Relaxed surfaces of Cu2SbTe2 (Pnma)

Miller indices refer to the conventional cell with roughly a = 20.9 Å, b = 4.3 Å, c = 6.0 Å. A slab's termination, or an adsorbate's site, needn't be the most stable one. Unless it was free, the lattice is the bulk crystal's, which may come from another functional.

A (100) slab (8 Cu, 4 Sb and 8 Te atoms), relaxed in r2SCAN:
20
Lattice="4.2413 0 0 0 6.0152 0 0 0 33.4414" pbc="T T F"
Te 3.181 5.175 6.999
Cu 1.06 0.19 7.78
Cu 3.181 3.702 9.013
Te 1.06 2.266 9.194
Sb 3.181 5.095 11.172
Sb 1.06 0.964 11.704
Te 3.181 3.864 13.725
Cu 1.06 2.456 13.762
Te 1.06 0.874 15.732
Cu 3.181 5.495 15.728
Cu 1.06 2.488 17.713
Te 3.181 3.882 17.709
Te 1.06 0.856 19.716
Cu 3.181 5.463 19.679
Sb 3.181 3.972 21.738
Sb 1.06 2.087 22.27
Te 3.181 5.274 24.247
Cu 1.06 0.695 24.428
Cu 3.181 3.198 25.662
Te 1.06 2.167 26.443

A (100) slab with F added as an adsorbate (16 Cu, 1 F, 8 Sb and 16 Te atoms), relaxed in r2SCAN with the first 20 atoms held:
41
Lattice="4.2413 6.0152 0 -4.2413 6.0152 0 0 0 33.4414" pbc="T T F"
Te -1.06 5.175 5.749
Te 3.181 5.175 5.749
Cu -3.181 6.206 6.53
Cu 1.06 6.206 6.53
Cu -1.06 3.702 7.763
Cu -1.06 9.718 7.763
Te 1.06 2.266 7.944
Te 1.06 8.281 7.944
Sb -1.06 5.095 9.922
Sb 3.181 5.095 9.922
Sb -3.181 6.979 10.454
Sb 1.06 6.979 10.454
Cu 1.06 2.456 12.512
Te -1.06 3.864 12.475
Cu 1.06 8.471 12.512
Te -1.06 9.879 12.475
Cu -1.06 5.495 14.478
Cu 3.181 5.495 14.478
Te -3.181 6.89 14.482
Te 1.06 6.89 14.482
Cu 1.06 2.514 16.434
Te -1.065 3.899 16.472
Cu 1.06 8.504 16.471
Te -1.055 9.914 16.472
Cu -1.065 5.485 18.434
Cu 3.186 5.485 18.434
Te -3.181 6.901 18.417
Te 1.06 6.887 18.488
Sb -1.103 4.008 20.49
Sb -1.018 10.023 20.49
Sb 1.06 2.16 20.934
Sb 1.06 8.098 21.059
Te -1.074 5.261 23.036
Te 3.195 5.261 23.036
Cu -3.181 6.757 23.042
Cu 1.06 6.699 23.257
Cu -1.3 3.194 24.465
Cu -0.821 9.209 24.465
Te 1.06 2.406 24.921
Te 1.06 7.933 25.445
F -3.181 7.113 26.354

A (100) slab (16 Cu, 8 Sb and 16 Te atoms), relaxed in r2SCAN with the first 20 atoms held:
40
Lattice="4.2413 6.0152 0 -4.2413 6.0152 0 0 0 33.4414" pbc="T T F"
Te -1.06 5.175 5.749
Te 3.181 5.175 5.749
Cu -3.181 6.206 6.53
Cu 1.06 6.206 6.53
Cu -1.06 3.702 7.763
Cu -1.06 9.718 7.763
Te 1.06 2.266 7.944
Te 1.06 8.281 7.944
Sb -1.06 5.095 9.922
Sb 3.181 5.095 9.922
Sb -3.181 6.979 10.454
Sb 1.06 6.979 10.454
Cu 1.06 2.456 12.512
Te -1.06 3.864 12.475
Cu 1.06 8.471 12.512
Te -1.06 9.879 12.475
Cu -1.06 5.495 14.478
Cu 3.181 5.495 14.478
Te -3.181 6.89 14.482
Te 1.06 6.89 14.482
Cu 1.066 8.521 16.446
Cu 1.046 2.483 16.469
Te -1.059 3.91 16.477
Te -1.071 9.896 16.459
Cu 3.163 5.427 18.448
Cu -1.058 5.562 18.375
Te -3.23 6.88 18.484
Te 1.096 6.91 18.453
Sb -1.025 4.113 20.426
Sb -1.1 9.915 20.477
Sb 0.964 2.096 21.045
Sb 1.141 8.195 20.987
Te -1.011 5.63 22.903
Te 3.103 4.935 23.089
Cu -3.399 6.598 23.218
Cu 1.299 6.825 23.162
Cu 1.107 10.119 23.924
Cu -0.774 3.58 24.253
Te 1.708 8.077 25.325
Te 0.418 1.807 25.415

A (100) slab (16 Cu, 8 Sb and 16 Te atoms), relaxed in r2SCAN with the first 20 atoms held:
40
Lattice="4.2413 6.0152 0 -4.2413 6.0152 0 0 0 33.4414" pbc="T T F"
Te -1.06 5.175 5.749
Te 3.181 5.175 5.749
Cu -3.181 6.206 6.53
Cu 1.06 6.206 6.53
Cu -1.06 3.702 7.763
Cu -1.06 9.718 7.763
Te 1.06 2.266 7.944
Te 1.06 8.281 7.944
Sb -1.06 5.095 9.922
Sb 3.181 5.095 9.922
Sb -3.181 6.979 10.454
Sb 1.06 6.979 10.454
Cu 1.06 2.456 12.512
Te -1.06 3.864 12.475
Cu 1.06 8.471 12.512
Te -1.06 9.879 12.475
Cu -1.06 5.495 14.478
Cu 3.181 5.495 14.478
Te -3.181 6.89 14.482
Te 1.06 6.89 14.482
Cu 1.06 2.488 16.463
Te -1.06 3.884 16.462
Cu 1.06 8.503 16.463
Te -1.06 9.899 16.462
Cu -1.06 5.466 18.429
Cu 3.181 5.466 18.429
Te -3.181 6.873 18.463
Te 1.06 6.873 18.465
Sb -1.06 3.972 20.488
Sb -1.06 9.987 20.488
Sb 1.06 2.087 21.019
Sb 1.06 8.103 21.02
Te -1.06 5.271 23.001
Te 3.181 5.271 23.001
Cu -3.181 6.71 23.18
Cu 1.06 6.709 23.18
Cu -1.062 3.193 24.412
Cu -1.059 9.208 24.412
Te 1.06 2.166 25.195
Te 1.06 8.176 25.198
